Relaxed structures: amorphous La77Lu23 oxide

A learned potential made each cell by melting and quenching, and DFT then relaxed it at 0 K.

A cell of the glass, with its volume free (La31Lu9O60), relaxed in r2SCAN+rVV10:
100
Lattice="12.0101 0 0 0 12.0101 0 0 0 12.0101" pbc="T T T"
La 1.204 3.729 0.139
O 8.553 6.195 0.271
La 9.907 4.229 0.369
Lu 3.948 6.311 0.417
O 7.575 2.992 0.464
O 8.839 9.262 0.547
O 5.879 9.865 0.524
Lu 7.562 11.216 0.528
O 2.851 11.116 0.686
La 5.407 2.208 0.843
O 2.665 7.997 0.87
O 11.577 8.275 0.895
O 11.943 11.247 1.124
La 7.066 7.947 1.19
O 10.376 2.2 1.452
O 2.523 5.099 1.511
O 1.511 1.998 1.634
O 9.27 11.801 1.654
O 11.758 4.619 1.849
O 6.516 0.524 2.164
O 5.244 6.571 2.346
La 0.842 6.756 2.262
La 10.396 9.812 2.311
Lu 1.648 11.941 2.322
La 8.435 1.698 2.621
O 5.486 3.058 3.007
La 3.483 9.152 3.029
O 1.186 9.714 2.996
La 11.927 2.711 3.292
La 3.851 4.665 3.443
O 8.054 8.447 3.468
O 3.4 11.631 3.7
O 2.508 7.061 3.882
O 11.314 7.362 3.942
La 5.054 1.163 4.325
O 0.74 0.644 4.354
La 6.544 6.922 4.376
O 9.666 1.853 4.595
O 10.524 10.58 4.61
O 3.038 2.897 4.689
O 5.085 8.54 4.879
O 11.998 4.136 5.112
La 0.277 9.073 5.151
La 8.547 9.751 5.428
O 6.757 11.482 5.361
O 4.735 5.687 5.519
La 10.64 5.879 5.546
O 2.647 9.521 5.501
Lu 2.248 11.614 5.582
Lu 3.26 7.294 5.907
O 8.056 5.862 5.969
La 11.109 0.64 6.062
O 6.073 2.342 6.264
La 8.016 1.167 6.441
La 1.917 3.735 6.488
O 10.345 8.334 6.608
O 3.901 0.239 6.726
La 5.109 10.07 6.684
O 1.685 6.152 6.9
O 0.547 10.982 6.909
La 6.082 4.537 7.071
O 7.253 8.983 7.32
O 9.289 11.185 7.397
O 0.501 2.011 7.478
O 3.957 3.585 7.708
O 3.922 8.262 7.675
O 10.759 5.726 7.92
O 9.349 2.155 8.024
La 8.712 7.114 7.951
Lu 4.941 1.566 8.072
O 6.784 0.448 8.378
La 11.149 9.992 8.585
O 6.692 6.088 8.792
La 10.868 3.646 8.92
Lu 7.783 10.526 8.943
La 1.141 6.33 9.198
O 6.02 3.227 9.329
O 5.63 10.037 9.34
La 5.155 7.733 9.408
La 1.288 1.19 9.453
O 9.182 8.878 9.485
O 1.622 3.761 9.606
Lu 3.774 3.866 9.817
O 3.606 1.482 9.89
O 0.213 8.351 9.938
La 7.914 1.83 10.014
O 8.981 4.027 10.195
O 3.334 6.091 10.188
O 0.091 11.375 10.299
O 8.874 11.775 10.738
O 11.55 2.201 10.85
La 6.889 4.951 10.949
O 11.584 5.41 10.989
La 4.544 11.138 11.105
La 10.18 7.621 11.27
O 6.237 0.54 11.368
O 5.803 6.956 11.51
O 4.66 4.184 11.803
Lu 10.716 0.466 11.94
La 1.181 9.626 11.9

A cell of the glass, with its volume free (La31Lu9O60), relaxed in r2SCAN+rVV10:
100
Lattice="11.9076 0 0 0 11.9076 0 0 0 11.9076" pbc="T T T"
O 7.365 4.088 0.147
La 2.263 9.06 0.478
O 1.359 2.016 0.735
O 6.641 7.666 0.701
O 9.714 5.785 0.772
La 4.279 6.449 0.788
O 1.495 6.754 0.81
Lu 1.478 4.236 0.877
O 11.487 11.596 1.121
O 5.008 2.721 1.153
Lu 7.638 5.914 1.286
La 3.482 1.052 1.351
La 10.808 1.793 1.628
La 7.302 2.194 1.67
La 11.079 9.527 1.878
La 6.2 9.784 1.868
O 7.606 11.727 2.064
O 5.796 5.321 2.164
O 3.982 8.327 2.273
O 2.824 5.003 2.416
O 0.005 3.867 2.557
O 1.281 9.506 2.766
O 4.504 11.322 2.773
O 8.818 3.553 2.868
Lu 10.292 5.262 2.928
Lu 4.515 3.852 3.02
O 11.184 7.267 3.155
O 8.328 6.367 3.294
O 3.222 2.13 3.423
La 1.615 6.842 3.457
O 9.992 0.936 3.702
O 6.145 2.584 3.832
Lu 3.224 9.835 3.764
O 7.374 9.374 3.984
O 10.155 10.046 3.99
Lu 8.373 11.36 3.97
La 1.358 3.012 4.442
La 7.207 4.65 4.439
La 9.243 7.972 4.744
O 4.924 5.205 4.806
La 0.047 11.402 4.827
La 4.67 0.774 4.909
O 2.367 11.416 4.942
O 2.916 8.036 4.996
O 10.209 4.918 5.134
O 1.451 5.16 5.249
La 9.569 2.639 5.346
La 5.206 7.599 5.266
O 4.801 9.969 5.471
O 7.185 0.203 5.612
O 11.752 1.754 5.633
O 2.912 2.392 6.297
O 7.514 3.8 6.504
La 3.454 4.666 6.591
O 7.53 7.479 6.674
O 10.559 7.958 6.688
La 11.72 5.767 6.959
La 6.594 10.292 7.049
O 0.271 10.961 6.995
La 2.853 10.31 7.111
O 4.784 0.285 7.312
O 4.711 6.579 7.287
O 9.306 1.578 7.391
La 6.963 1.805 7.726
La 11.493 1.378 7.95
La 6.6 5.299 8.127
O 1.939 5.527 8.215
Lu 3.421 1.66 8.346
O 4.721 3.503 8.284
O 11.381 3.875 8.261
Lu 9.119 7.553 8.252
O 1.824 8.705 8.443
O 5.035 9.315 8.523
La 11.635 9.438 8.74
O 2.573 11.562 9.02
O 7.078 11.701 8.965
La 3.424 7.205 9.131
O 11.052 6.997 9.168
O 8.746 9.289 9.32
O 1.474 2.081 9.353
O 7.316 3.355 9.407
Lu 1.19 4.119 9.634
O 8.182 6.21 9.597
O 10.964 11.644 9.688
La 4.734 11.078 10.144
O 5.351 6.061 10.228
O 4.496 1.449 10.32
La 6.612 8.141 10.404
La 8.673 11.444 10.51
La 9.144 3.973 10.641
La 5.205 3.611 10.777
La 1.02 0.279 10.926
O 2.887 4.585 11.144
O 4.086 8.408 11.153
O 11.79 4.439 11.278
La 11.36 6.777 11.424
O 0.068 9.118 11.418
O 6.686 10.315 11.475
O 9.22 1.81 11.808
O 2.933 11.181 11.857

A cell of the glass, with its volume free (La31Lu9O60), relaxed in r2SCAN+rVV10:
100
Lattice="11.8981 0 0 0 11.8981 0 0 0 11.8981" pbc="T T T"
O 10.17 10.094 0.081
O 7.389 11.476 0.092
O 3.127 8.959 0.246
O 11.331 1.32 0.302
La 8.097 9.298 0.628
Lu 10.967 6.485 0.716
Lu 1.705 0.816 0.764
La 4.408 7.321 1.085
La 0.795 9.471 1.106
La 5.494 0.492 1.289
Lu 11.448 3.271 1.335
O 0.854 5.077 1.262
La 9.615 0.228 1.427
La 7.944 5.74 1.455
O 5.782 4.868 1.552
La 2.949 4.161 1.861
O 6.858 7.725 1.991
O 1.335 2.374 2.202
O 1.944 11.241 2.335
O 10.345 4.97 2.414
O 11.416 7.814 2.402
O 7.501 1.341 2.453
O 4.408 2.381 2.65
O 11.16 11.02 2.74
O 2.969 6.41 2.798
O 10.464 2.12 2.92
O 8.454 10.118 2.886
O 5.383 10.414 2.906
La 6.462 3.257 3.349
La 0.471 6.074 3.657
Lu 6.775 9.011 3.797
La 0.415 0.759 3.917
O 8.056 4.886 3.922
La 3.348 10.545 4.101
La 10.485 9.341 4.218
Lu 9.823 3.673 4.251
La 7.779 0.237 4.482
O 2.323 4.17 4.533
O 2.63 0.794 4.704
Lu 3.78 2.481 4.757
La 3.708 6.193 5.002
O 5.743 7.496 4.952
O 5.778 1.518 5.08
O 5.301 4.399 5.114
O 3.059 8.439 5.273
O 8.905 2.104 5.426
O 11.272 4.773 5.384
O 11.862 7.661 5.399
O 8.596 8.109 5.418
O 0.867 10.799 5.494
O 6.606 10.289 5.689
O 9.55 10.964 5.663
La 7.395 6.138 5.767
O 0.307 1.709 6.492
O 3.69 10.877 6.589
La 1.218 3.889 6.748
Lu 2.059 0.439 6.832
La 1.447 8.996 6.824
La 5.022 8.822 6.923
O 3.393 2.293 6.999
La 5.618 0.296 7.136
La 10.012 0.838 7.143
Lu 8.361 9.695 7.118
O 2.894 5.506 7.24
La 10.714 6.563 7.207
La 5.215 3.987 7.477
O 8.557 5.49 7.848
O 5.651 6.398 7.797
O 7.906 11.731 7.865
O 0.321 7.721 8.382
O 6.753 8.96 8.359
O 6.179 2.225 8.458
O 9.416 8.264 8.458
O 11.692 4.597 8.596
O 3.29 8.698 8.573
O 11.2 11.051 8.572
O 2.159 0.368 8.979
La 3.72 6.568 9.326
O 9.625 1.785 9.393
La 7.453 7.03 9.423
O 5.131 11.736 9.446
La 9.484 4.055 9.609
O 4.271 4.222 9.554
La 3.829 1.879 9.924
La 11.048 9.104 9.896
La 7.329 0.846 9.983
La 0.03 0.855 9.96
La 3.269 10.421 10.276
La 1.161 4.911 10.686
O 5.571 6.853 10.866
O 7.65 4.791 10.951
O 1.705 2.666 11.071
Lu 5.581 4.433 11.325
O 1.06 11.007 11.27
O 5.729 2.27 11.444
O 10.842 4.526 11.424
O 0.337 7.554 11.382
O 3.599 0.421 11.831
O 3.38 5.442 11.766
O 9.043 7.224 11.841

A cell of the glass, with its volume free (La30Lu10O60), relaxed in r2SCAN+rVV10:
100
Lattice="11.8318 0 0 0 11.8318 0 0 0 11.8318" pbc="T T T"
O 8.628 6.891 0.145
O 4.852 9.709 0.131
La 6.907 8.698 0.242
O 2.39 6.734 0.314
O 1.091 1.151 0.405
O 4.116 0.713 0.701
Lu 1.193 8.199 0.991
O 3.292 4.277 1.256
Lu 9.932 7.899 1.391
O 7.287 0.777 1.525
O 10.035 9.987 1.488
La 8.415 4.651 1.654
Lu 1.291 5.156 1.679
La 0.134 11.312 1.669
O 10.3 1.051 1.845
La 2.624 2.13 1.913
O 6.184 4.293 1.855
O 11.697 6.852 2.172
La 4.176 10.561 2.161
Lu 8.607 11.274 2.451
O 7.2 9.517 2.605
O 1.987 9.15 2.724
O 0.657 3.383 2.942
O 8.922 6.57 2.852
O 4.901 7.198 3.025
Lu 4.479 4.967 3.107
O 2.335 0.146 3.194
La 6.454 2.081 3.262
O 2.466 5.727 3.612
O 8.523 3.3 3.738
O 5.471 11.813 3.658
O 3.953 2.885 3.781
La 10.649 2.052 3.949
Lu 3.156 7.761 4.009
O 11.43 11.435 4.05
La 6.998 7.111 4.113
La 10.626 6.905 4.44
Lu 1.444 10.403 4.517
O 8.434 11.824 4.552
O 3.73 9.844 4.672
O 5.738 5.205 4.888
La 6.577 10.204 5.073
La 3.837 0.789 5.164
O 8.964 8.531 5.171
La 1.888 3.964 5.272
O 0.312 8.663 5.305
O 6.349 2.078 5.629
O 0.043 5.564 5.739
O 11.826 2.697 5.93
Lu 7.293 4.083 5.881
O 8.747 5.824 5.869
La 10.242 10.31 5.904
O 3.244 7.524 6.141
O 6.357 7.925 6.188
O 1.84 11.282 6.442
Lu 7.977 0.99 6.599
O 2.893 2.216 6.664
O 5.213 11.334 6.71
O 8.714 2.951 7.08
La 1.14 7.126 7.112
La 3.527 9.659 7.091
O 10.139 0.428 7.189
O 7.894 10.494 7.178
La 10.554 4.381 7.286
O 2.501 5.098 7.271
La 4.703 6.084 7.382
La 8.363 7.629 7.415
La 0.718 1.278 7.688
O 6.114 4.217 7.735
O 10.317 8.976 8.068
La 4.729 2.16 8.273
O 7.087 1.004 8.56
Lu 6.202 10.656 8.609
O 5.096 8.779 8.678
O 8.947 5.585 8.771
O 0.117 5.98 8.823
O 2.09 8.716 8.773
O 11.535 3.076 9.046
La 9.353 11.465 9.268
La 7.938 3.338 9.385
O 4.642 0.057 9.53
O 2.611 2.199 9.488
La 1.771 4.452 9.614
O 3.847 5.739 9.622
La 0.145 9.359 9.738
O 11.82 11.695 9.677
O 7.445 10.446 10.411
O 8.961 1.418 10.523
O 5.877 2.921 10.466
La 10.364 5.908 10.582
La 3.773 8.07 10.553
La 2.631 0.153 10.713
La 6.329 0.718 11.307
La 10.986 2.31 11.358
O 9.216 4.013 11.448
La 4.947 4.845 11.527
O 5.656 6.97 11.454
O 11.262 8.011 11.496
O 1.652 9.937 11.648
O 0.331 4.444 11.662

A cell of the glass, with its volume free (La31Lu9O60), relaxed in r2SCAN+rVV10:
100
Lattice="11.8382 0 0 0 11.8382 0 0 0 11.8382" pbc="T T T"
La 3.171 8.167 0.25
O 6.928 7.357 0.331
La 6.544 2.169 0.434
O 3.965 5.98 0.365
O 4.558 10.003 0.469
La 3.073 11.8 0.548
O 10.839 7.657 0.793
O 7.427 10.955 0.781
O 9.388 4.989 0.858
O 10.403 10.625 0.866
O 1.502 9.992 1.13
La 8.885 9.024 1.544
O 2.877 3.245 1.581
La 11.798 0.299 1.724
O 4.985 0.863 1.675
La 7.151 5.519 1.928
O 11.066 2.514 2.028
La 10.831 6.007 2.379
La 3.569 5.393 2.518
O 2.887 7.761 2.629
O 2.027 0.918 2.82
O 1.21 5.202 2.818
O 8.747 7.069 2.842
O 5.491 3.691 2.893
La 6.403 11.226 2.927
Lu 1.096 3.073 2.984
Lu 1.14 9.026 3.134
Lu 4.021 2.059 3.174
O 8.094 0.879 3.472
O 5.709 6.607 3.599
O 8.389 9.82 3.661
La 9.311 2.821 3.76
O 11.808 10.883 3.787
O 11.768 7.526 4.151
O 8.058 4.656 4.3
O 4.521 0.508 4.588
O 2.636 3.093 4.621
O 11.473 3.689 4.588
Lu 4.058 8.083 4.572
O 5.753 9.45 4.551
La 7.556 7.832 4.674
O 2.41 9.536 4.728
La 9.572 11.32 5.023
La 5.865 4.581 5.103
O 3.462 6.005 5.142
La 1.887 11.731 5.114
La 1.136 5.539 5.214
O 9.503 1.778 5.937
La 5.401 11.142 6.32
La 11.275 8.098 6.393
O 6.398 6.335 6.563
O 7.877 11.061 6.677
O 0.918 1.492 6.753
Lu 2.761 2.685 6.829
O 10.927 5.7 6.845
O 8.77 7.971 6.796
O 4.33 8.304 6.803
O 10.903 10.319 6.796
La 11.16 3.123 6.939
O 4.581 3.853 6.951
O 3.134 11.438 7.226
O 1.684 4.433 7.312
O 1.543 7.367 7.312
La 3.679 5.986 7.539
La 8.613 5.552 7.622
O 5.706 1.238 7.765
La 6.324 8.223 7.91
La 8.183 1.284 7.982
O 7.481 3.534 8.052
La 2.904 9.203 8.499
La 9.339 9.811 8.483
Lu 5.512 3.182 8.751
O 5.231 10.29 8.758
O 2.851 2.108 8.943
O 10.601 2.081 8.976
Lu 4.184 0.363 9.101
La 0.374 6.077 9.092
La 0.725 0.694 9.203
O 10.734 7.927 9.221
O 7.317 6.659 9.32
O 4.327 4.805 9.547
O 9.99 5.084 9.588
O 7.836 11.406 9.574
O 4.684 7.836 9.773
O 10.83 11.047 9.896
O 2.56 11.023 10.092
O 1.676 7.937 10.266
O 5.02 1.764 10.595
O 0.777 4.451 10.752
Lu 5.608 6.075 10.77
La 9.075 6.75 10.925
O 8.776 9.167 10.856
La 6.348 9.686 10.925
La 2.77 3.512 11.06
La 11.737 9.255 11.12
La 10.519 3.316 11.194
Lu 9.085 11.598 11.264
O 1.065 1.318 11.5
O 8.763 1.805 11.618
O 6.542 4.362 11.71

A cell of the glass, with its volume free (La31Lu9O60), relaxed in r2SCAN+rVV10:
100
Lattice="11.9932 0 0 0 11.9932 0 0 0 11.9932" pbc="T T T"
O 7.347 5.052 0.096
O 5.355 7.59 0.203
O 4.374 4.93 0.507
O 1.514 5.723 0.481
Lu 3.272 6.872 0.57
La 11.819 7.302 0.591
O 2.092 8.744 0.552
La 2.554 11.313 0.77
La 11.209 0.702 0.855
O 7.357 11.161 0.873
O 3.699 1.397 1.46
La 0.646 3.885 1.642
O 4.613 10.597 1.599
La 9.019 4.17 1.727
La 5.898 0.656 1.914
La 6.136 6.09 1.955
O 11.061 5.514 2.093
La 8.641 9.461 2.129
O 1.002 0.085 2.331
O 10.749 2.51 2.293
O 10.911 8.535 2.298
O 10.027 11.426 2.328
O 3.725 6.925 2.685
O 6.49 8.506 2.776
O 7.626 2.465 2.883
O 8.339 6.246 2.886
O 2.058 3.475 3.296
La 4.073 9.094 3.347
La 11.971 10.269 3.634
La 9.458 1.219 3.984
La 2.685 1.377 4.02
O 5.655 5.111 4.079
La 10.406 6.777 4.087
O 4.993 0.579 4.168
La 3.284 5.2 4.328
O 8.928 8.982 4.316
O 2.25 10.159 4.51
La 6.12 2.82 4.704
La 7.125 7.583 4.88
O 10.696 11.451 5.137
O 0.223 5.718 5.256
O 7.628 0.678 5.426
O 5.106 8.934 5.402
O 3.902 3.121 5.47
O 11.521 8.673 5.487
O 1.38 0.755 5.848
O 8.751 6.215 5.866
O 2.936 6.698 6.006
La 5.979 11.132 5.964
O 10.041 2.247 6.074
Lu 9.682 9.813 6.226
Lu 0.975 7.389 6.472
Lu 2.109 10.798 6.582
O 7.516 9.412 6.653
Lu 11.402 0.674 6.806
O 6.667 3.004 6.907
La 11.875 4.095 6.885
O 4.031 11.252 7.347
Lu 8.233 1.376 7.405
La 4.33 7.901 7.378
La 7.84 4.97 7.515
O 5.444 5.848 7.743
O 2.158 8.862 7.683
O 9.678 11.664 7.732
La 4.295 3.614 7.796
O 0.385 6.21 8.134
O 9.895 8.851 8.163
O 0.642 11.312 8.153
O 1.997 3.798 8.333
O 10.066 4.621 8.273
O 11.676 2.161 8.412
O 6.785 0.024 8.47
Lu 7.713 8.936 8.737
O 7.914 6.797 9.17
La 10.363 6.8 9.206
Lu 4.788 11.951 9.161
O 8.256 2.609 9.256
O 3.738 1.73 9.377
O 5.659 8.717 9.375
La 1.451 1.267 9.507
La 10.864 10.523 9.577
O 5.354 4.011 9.942
La 1.476 5.243 10.023
La 10.395 3.137 10.128
La 2.068 9.149 10.091
La 5.735 6.299 10.24
O 3.135 6.952 10.235
O 11.836 8.392 10.448
O 8.37 9.972 10.489
O 10.291 0.528 10.69
O 3.882 10.786 10.691
La 8.046 0.254 10.79
O 11.167 5.359 10.919
Lu 7.108 3.272 10.953
O 0.908 11.41 11.093
O 1.173 2.788 11.357
O 6.007 1.56 11.593
La 3.876 2.909 11.692
La 5.788 9.687 11.722
O 8.956 2.592 11.939
